Relaxed point defects in AgLiAlBS4 (I-4)

Each is one defect in a periodic cell, named by the atoms that it adds and removes. Nearby atoms may have rearranged, and its site needn't be the most stable one. Unless it was free, the lattice is the bulk crystal's, which may come from another functional.

P in place of one S atom (Ag6Al6B6Li6PS23, charge +1), relaxed in r2SCAN:
48
Lattice="-8.3054 2.7685 -4.749 -2.7685 8.3054 4.749 2.7685 8.3054 -4.749" pbc="T T T"
B -2.8 11.088 -7.125
Li -5.786 8.51 -6.885
S -7.132 12.158 -6.164
S -7.033 6.574 -6.079
S -4.076 10.083 -6.062
Ag -2.846 8.394 -4.764
Al -5.651 11.145 -4.823
Al -5.553 5.556 -4.709
Ag -2.739 13.82 -4.708
S -6.245 14.648 -3.757
P -4.755 13.047 -3.723
S -4.484 7.089 -3.459
S 1.041 7.066 -3.467
S -1.038 9.548 -3.538
S -6.582 9.61 -3.463
S -6.597 4.017 -3.442
B -0.037 8.311 -2.451
Li -2.765 5.543 -2.441
Li -8.302 5.552 -2.435
B -5.505 8.359 -2.432
Li -2.53 10.917 -2.284
Li -8.321 11.05 -2.336
Li -2.746 16.584 -2.329
B -5.477 13.755 -2.086
S -4.288 3.834 -1.352
S -6.708 7.291 -1.388
S -1.284 7.275 -1.384
S -4.256 9.419 -1.363
S -1.289 12.818 -1.374
S -1.249 1.737 -1.338
S -9.838 9.305 -1.273
S -6.797 12.76 -1.209
S -4.316 14.913 -1.179
Al -8.217 8.299 -0.083
Ag -0.132 11.082 -0.068
Al -2.759 2.802 -0.046
Ag 0.001 5.573 -0.047
Al -2.763 8.322 -0.032
Al -2.757 13.821 0.027
Ag -5.565 10.97 0.09
S -1.71 4.299 1.291
S -3.791 6.813 1.305
S -1.702 9.79 1.334
S -3.798 12.293 1.302
S -7.314 9.743 1.385
B -2.754 5.537 2.34
B -2.757 11.061 2.36
Ag -2.77 8.328 4.723

P in place of one S atom (Ag6Al6B6Li6PS23, charge +3), loosely relaxed in r2SCAN:
48
Lattice="-8.3054 2.7685 -4.749 -2.7685 8.3054 4.749 2.7685 8.3054 -4.749" pbc="T T T"
Li -5.747 8.344 -7.097
S -3.957 9.848 -6.177
S -7.041 6.523 -6.089
S -6.299 12.58 -5.204
Ag -8.264 8.199 -4.754
Al -5.526 5.501 -4.744
Ag -2.829 13.825 -4.719
Ag -2.733 8.305 -4.619
Al -5.215 10.673 -4.612
P -4.834 12.858 -3.763
S 0.953 7.113 -3.509
S -6.579 3.977 -3.435
S -4.467 6.962 -3.36
S -6.563 9.434 -3.386
S -6.702 15.361 -3.368
S -1.022 9.628 -3.28
B -0.459 7.995 -2.725
Li -8.196 5.596 -2.494
B -5.513 2.727 -2.405
Li -8.288 11.102 -2.429
B -5.64 14.142 -2.374
Li -2.8 5.398 -2.315
B -5.53 8.199 -2.318
Li -2.697 10.932 -2.125
S -1.269 1.695 -1.394
S -9.834 9.376 -1.393
S -1.284 12.792 -1.385
S -6.75 12.893 -1.433
S -4.263 14.987 -1.368
S -1.253 7.181 -1.298
S -4.331 9.309 -1.286
S -4.379 3.747 -1.2
S -6.84 7.217 -1.242
Ag -5.513 11.202 -0.111
Al -2.801 13.824 -0.072
Al -2.722 2.727 -0.032
Al -2.791 8.286 -0.02
Al -8.345 8.424 -0.003
Ag -0.057 11.204 0.073
S -7.186 9.903 1.243
S -1.714 4.236 1.31
S -3.818 6.743 1.263
S -1.715 9.805 1.257
S -3.8 12.334 1.295
B -2.757 5.518 2.324
Li -5.524 8.335 2.264
B -2.769 11.049 2.329
Ag -2.755 8.322 4.706

P in place of one S atom (Ag6Al6B6Li6PS23, charge +2, atomic moments summing to 0.6 μB), relaxed in r2SCAN:
48
Lattice="-8.3054 2.7685 -4.749 -2.7685 8.3054 4.749 2.7685 8.3054 -4.749" pbc="T T T"
Li -5.729 8.331 -7.061
S -7.073 6.521 -6.068
S -3.941 9.86 -6.141
S -6.269 12.612 -5.269
Ag -8.279 8.231 -4.755
Al -5.549 5.499 -4.74
Ag -2.799 13.828 -4.72
Ag -8.354 13.99 -4.654
Ag -2.697 8.292 -4.623
Al -5.227 10.735 -4.612
P -4.804 12.887 -3.754
S 0.952 7.102 -3.508
S -6.585 3.975 -3.417
S -4.49 6.991 -3.387
S -6.574 9.474 -3.405
S -1.01 9.637 -3.286
S -6.699 15.34 -3.322
B -0.464 7.995 -2.74
Li -8.171 5.606 -2.457
B -5.506 2.724 -2.401
Li -2.82 5.409 -2.369
Li -8.287 11.109 -2.408
B -5.659 14.057 -2.363
B -5.544 8.234 -2.339
Li -2.733 10.983 -2.215
S -1.275 1.672 -1.392
S -9.836 9.36 -1.371
S -1.277 12.782 -1.397
S -6.788 12.86 -1.368
S -6.821 7.248 -1.264
S -1.277 7.184 -1.319
S -4.315 9.336 -1.317
S -4.278 14.934 -1.347
S -4.337 3.759 -1.247
Ag -5.518 11.164 -0.077
Al -2.789 13.8 -0.072
Al -2.718 2.738 -0.05
Al -2.797 8.305 -0.024
Al -8.345 8.38 0.007
S -1.708 4.236 1.308
S -3.801 6.756 1.265
S -1.714 9.804 1.263
S -7.201 9.871 1.253
S -3.799 12.32 1.298
B -2.755 5.518 2.326
Li -5.544 8.297 2.273
B -2.773 11.036 2.336
Ag -2.747 8.32 4.712

P in place of one S atom (Ag16Al16B16Li16PS63, charge -1), relaxed in r2SCAN:
128
Lattice="0 -11.0739 -9.498 -11.0739 0 -9.498 11.0739 0 -9.498" pbc="T T T"
Li 0.041 -8.35 -25.966
S -1.52 -10.084 -25.052
Al -5.53 -11.072 -23.74
Al 0.059 -11.043 -23.691
Ag 2.699 -8.396 -23.688
Ag -2.7 -8.318 -23.746
Al 0.005 -5.54 -23.731
S -4.489 -9.552 -22.434
S -1.049 -7.006 -22.391
P 1.109 -9.572 -22.344
Li -2.714 -11.067 -21.379
Li 8.304 -11.072 -21.363
B 0.034 -8.307 -21.364
Li 2.754 -5.579 -21.368
Li -2.767 -5.54 -21.364
Li 2.776 -11.058 -21.324
S -6.798 -9.344 -20.315
S -1.277 -9.322 -20.29
S 4.321 -9.321 -20.271
S -4.293 -7.26 -20.306
S -1.257 -3.806 -20.318
S 1.238 -7.218 -20.247
Ag -5.52 -11.066 -19.009
Ag 0.012 -11.054 -19.032
Al -2.788 -8.308 -18.982
Al 2.766 -8.286 -19.006
Ag -0.022 -5.502 -18.965
Ag 5.538 -5.549 -18.996
Ag 0.002 0 -18.992
S -9.341 -9.815 -17.676
S -3.823 -9.816 -17.654
S 1.74 -9.817 -17.687
S 7.266 -9.818 -17.681
S -7.262 -6.79 -17.673
S -1.745 -6.788 -17.669
S 3.819 -6.793 -17.663
S -3.815 -4.278 -17.676
S 1.737 -4.273 -17.667
S -1.74 -1.26 -17.686
Li 0.003 -8.307 -16.66
Li -5.546 -8.301 -16.601
Li 5.544 -8.308 -16.621
B -8.303 -5.532 -16.607
B -2.775 -5.536 -16.613
B 2.776 -5.536 -16.618
B 8.321 -5.547 -16.609
Li -0.001 -2.755 -16.614
B -2.775 -0.005 -16.615
S -7.031 -10.029 -15.59
S -1.503 -10.031 -15.567
S 4.029 -10.037 -15.566
S -4.027 -6.576 -15.551
S 1.51 -6.585 -15.573
S 7.064 -6.589 -15.551
S -7.039 -4.483 -15.561
S -1.514 -4.496 -15.56
S 4.026 -4.494 -15.552
S -4.047 -1.059 -15.575
S 1.509 -1.052 -15.602
S -9.52 -6.562 -15.524
Al -5.544 -11.07 -14.251
Ag 2.769 -8.31 -14.263
Ag -2.78 -2.768 -14.25
Ag 2.752 -2.745 -14.258
Ag -2.774 -8.318 -14.248
Al -5.543 -5.537 -14.234
Al 0.004 -5.54 -14.25
Al 5.546 -5.539 -14.248
Ag -8.302 -2.768 -14.241
S -4.493 -9.569 -12.92
S 1.046 -9.565 -12.928
S -6.576 -7.07 -12.945
S -1.035 -7.059 -12.938
S 4.496 -7.052 -12.937
S -10.029 -4.016 -12.923
S -4.498 -4.023 -12.923
S 1.05 -4.041 -12.924
S 6.583 -4.021 -12.93
S -1.035 -1.555 -12.947
S -6.578 -1.505 -12.919
S 4.494 -1.511 -12.931
B -5.526 -8.296 -11.865
B 0.004 -8.309 -11.87
B 5.538 -8.305 -11.873
Li -2.76 -5.535 -11.881
Li 2.774 -5.539 -11.874
B -11.069 -2.764 -11.871
B -5.537 -2.77 -11.866
B -0.01 -2.785 -11.873
B 5.535 -2.765 -11.879
Li -8.305 -0.001 -11.857
S -1.252 -9.351 -10.814
S 1.26 -7.261 -10.82
S -4.253 -7.247 -10.82
S -6.795 -3.822 -10.818
S -1.26 -3.836 -10.804
S 4.28 -3.809 -10.82
S 1.243 -1.754 -10.801
S -9.814 -1.726 -10.809
S -4.274 -1.73 -10.814
S 6.796 -1.728 -10.82
Al -2.756 -8.302 -9.488
Al 2.765 -8.3 -9.492
Ag 0.007 -5.554 -9.479
Ag 5.531 -5.531 -9.501
Al -8.299 -2.773 -9.498
Al -2.766 -2.776 -9.493
Al 2.764 -2.776 -9.498
Al 8.304 -2.774 -9.501
Ag 5.545 -0.013 -9.497
S -3.802 -4.295 -8.173
S 1.733 -4.282 -8.17
S -7.249 -1.257 -8.2
S 3.81 -1.258 -8.186
S -1.726 -1.247 -8.19
S -1.703 -6.819 -8.144
Li -5.533 -2.768 -7.12
Li 0.001 -2.764 -7.134
Li 5.529 -2.773 -7.124
B -8.296 -0.01 -7.127
B -2.769 -0.003 -7.119
B 2.769 0.001 -7.131
S -1.494 -4.492 -6.072
S -4.016 -1.047 -6.053
S 1.515 -1.043 -6.067
Ag -2.752 -2.781 -4.757
Al 0.004 0 -4.75
S -1.04 -1.505 -3.429

P in place of one S atom (Ag16Al16B16Li16PS63, atomic moments summing to 0.5 μB), relaxed in r2SCAN:
128
Lattice="0 -11.0739 -9.498 -11.0739 0 -9.498 11.0739 0 -9.498" pbc="T T T"
Ag -0.004 -11.072 -28.479
Li -0.016 -8.333 -26.07
S -1.544 -10.058 -25.07
Ag -2.761 -8.317 -23.74
Ag 2.747 -8.349 -23.662
Al -0.008 -5.529 -23.717
S -4.496 -9.565 -22.417
P 1.036 -9.515 -22.445
S -1.064 -7.024 -22.411
Li -2.759 -11.072 -21.361
B -5.542 -8.311 -21.361
B 0.003 -2.765 -21.36
B -0.013 -8.276 -21.347
Li -2.781 -5.533 -21.346
Li 2.764 -5.539 -21.342
S -6.798 -9.353 -20.303
S -1.266 -9.334 -20.302
S 4.301 -9.331 -20.285
S -4.289 -7.267 -20.302
S 1.235 -7.23 -20.265
S -1.259 -3.809 -20.31
Ag -5.535 -11.071 -18.994
Ag 0.01 -11.062 -19.027
Al -8.308 -8.313 -18.976
Al -2.778 -8.306 -18.976
Al 2.761 -8.292 -18.99
Al 8.311 -8.311 -18.984
Ag -5.55 -5.543 -18.985
Ag -0.022 -5.504 -18.962
Ag 5.541 -5.539 -18.99
Al -2.776 -2.777 -18.992
Al 2.772 -2.77 -18.984
S -9.354 -9.821 -17.657
S -3.816 -9.82 -17.659
S 1.73 -9.821 -17.677
S 7.246 -9.826 -17.688
S -7.258 -6.806 -17.65
S -1.732 -6.792 -17.665
S 3.816 -6.793 -17.668
S -3.818 -4.287 -17.669
S 1.736 -4.277 -17.661
S -1.741 -1.26 -17.683
Li -5.535 -8.315 -16.597
Li 0.005 -8.305 -16.627
Li 5.537 -8.307 -16.619
B -8.291 -5.553 -16.589
B -2.771 -5.54 -16.611
B 2.777 -5.537 -16.612
B 8.313 -5.545 -16.612
Li -0.015 -2.785 -16.639
Li 5.541 -2.772 -16.617
B 2.759 -0.017 -16.614
S -1.506 -10.029 -15.563
S 4.027 -10.034 -15.563
S -4.024 -6.58 -15.55
S 1.516 -6.584 -15.564
S 7.056 -6.587 -15.557
S -1.515 -4.496 -15.556
S 4.031 -4.495 -15.554
S -4.044 -1.053 -15.571
S 1.495 -1.079 -15.593
S -7.056 -10.047 -15.547
S -9.546 -6.602 -15.514
S -7.04 -4.494 -15.546
Ag 2.767 -8.308 -14.25
Ag 2.753 -2.765 -14.252
Al -0.021 -0.031 -14.266
Ag -2.762 -8.306 -14.243
Al -5.522 -5.53 -14.23
Al 0.003 -5.545 -14.243
Al 5.54 -5.547 -14.24
Ag -2.777 -2.765 -14.248
Ag 8.311 -2.775 -14.243
Al -5.54 -0.003 -14.238
Al 5.549 -0.01 -14.24
S -4.489 -9.567 -12.921
S 1.047 -9.563 -12.923
S -1.04 -7.053 -12.919
S 4.492 -7.056 -12.922
S -6.565 -7.047 -12.92
S -10.027 -4.017 -12.918
S -4.488 -4.021 -12.911
S 1.044 -4.036 -12.924
S 6.585 -4.037 -12.922
S -6.579 -1.514 -12.913
S -1.046 -1.535 -12.916
S 4.506 -1.534 -12.936
B -5.523 -8.305 -11.86
B 0.005 -8.309 -11.864
Li -2.755 -5.532 -11.858
Li 2.769 -5.545 -11.869
B -5.534 -2.768 -11.857
B 0.004 -2.78 -11.867
B 5.541 -2.783 -11.869
Li -8.307 -0.003 -11.86
Li 2.875 -0.001 -11.879
Li 8.311 -0.002 -11.858
S -1.251 -9.351 -10.808
S -4.264 -7.26 -10.811
S 1.264 -7.269 -10.807
S -6.789 -3.813 -10.804
S -1.241 -3.819 -10.793
S 4.279 -3.823 -10.81
S -9.818 -1.724 -10.799
S -4.274 -1.726 -10.804
S 1.269 -1.724 -10.825
S 6.792 -1.733 -10.817
Ag 0.006 -5.552 -9.482
Al -2.761 -2.771 -9.487
Al 2.762 -2.782 -9.491
Ag 5.528 -0.02 -9.504
S -1.716 -6.805 -8.163
S -3.8 -4.287 -8.171
S 1.73 -4.301 -8.151
S -7.257 -1.253 -8.178
S 3.803 -1.266 -8.179
S -1.717 -1.246 -8.184
Li 0.001 -2.764 -7.121
Li 5.529 -2.773 -7.123
B -2.762 -0.002 -7.118
B 2.77 -0.003 -7.121
B 8.282 -0.009 -7.134
S -1.499 -4.495 -6.069
S -4.012 -1.05 -6.061
S 1.513 -1.044 -6.064
Ag 2.768 -2.758 -4.744
Al 0.002 0.001 -4.743
S -1.039 -1.512 -3.424
